Relaxed crystal structures

KTl(SeH)2 (I4/m), relaxed in r2SCAN:
{"group": "I4/m", "cell": {"a": 7.905, "c": 8.961}, "sites": [["K", "4d", 0, 0.5, 0.25], ["Tl", "4e", 0, 0, 0.2202], ["H", "8h", 0.2513, 0.3965, 0], ["Se", "8h", 0.209, 0.7432, 0]]}

TlSeH (I4/m), relaxed in r2SCAN:
{"group": "I4/m", "cell": {"a": 7.88, "c": 8.999}, "sites": [["Tl", "4d", 0, 0.5, 0.25], ["Tl", "4e", 0, 0, 0.2225], ["H", "8h", 0.255, 0.3942, 0], ["Se", "8h", 0.206, 0.7412, 0]]}

TlSeH (P21/m), relaxed in r2SCAN:
{"group": "P2_1/m", "cell": {"a": 8.078, "b": 8.994, "c": 8.089, "beta": 97.74}, "sites": [["Tl", "4f", 0.2272, 0.0085, 0.3195], ["Tl", "4f", 0.2508, 0.5332, 0.83], ["H", "2e", 0.0216, 0.25, 0.867], ["H", "2e", 0.2148, 0.25, 0.6168], ["H", "2e", 0.3858, 0.25, 0.018], ["H", "2e", 0.5231, 0.25, 0.5674], ["Se", "2e", 0.0434, 0.25, 0.0514], ["Se", "2e", 0.0486, 0.25, 0.5165], ["Se", "2e", 0.5245, 0.25, 0.3852], ["Se", "2e", 0.5296, 0.25, 0.9226]]}

TlSeH (Pbcm), relaxed in r2SCAN:
{"group": "Pbcm", "cell": {"a": 5.03, "b": 6.787, "c": 8.731}, "sites": [["Tl", "4c", 0.223, 0.25, 0], ["Se", "4d", 0.3463, 0.6165, 0.25], ["H", "4d", 0.2224, 0.8134, 0.25]]}

TlSeH (P21/m), relaxed in r2SCAN:
{"group": "P2_1/m", "cell": {"a": 4.529, "b": 8.253, "c": 8.141, "beta": 104.35}, "sites": [["Tl", "4f", 0.0979, -0.001, 0.2278], ["H", "2e", 0.4228, 0.25, 0.5186], ["H", "2e", 0.5185, 0.25, 0.0755], ["Se", "2e", 0.4566, 0.25, 0.8891], ["Se", "2e", 0.7185, 0.25, 0.4743]]}

TlSeH (Cmc21), relaxed in r2SCAN:
{"group": "Cmc2_1", "cell": {"a": 4.927, "b": 12.424, "c": 4.897}, "sites": [["Tl", "4a", 0, 0.3932, 0.29], ["Se", "4a", 0, 0.1492, 0.1682], ["H", "4a", 0, 0.0661, 0.3831]]}

KTlSe (Pnma), relaxed in r2SCAN:
{"group": "Pnma", "cell": {"a": 9.55, "b": 4.423, "c": 9.236}, "sites": [["K", "4c", 0.0483, 0.25, 0.6804], ["Tl", "4c", 0.1382, 0.25, 0.0403], ["Se", "4c", 0.7163, 0.25, 0.1357]]}

TlSeH (P4/nmm), relaxed in r2SCAN:
{"group": "P4/nmm", "origin": 2, "cell": {"a": 6.112, "c": 3.95}, "sites": [["Tl", "2a", 0.75, 0.25, 0], ["Se", "2c", 0.25, 0.25, 0.3418], ["H", "2c", 0.25, 0.25, 0.7136]]}
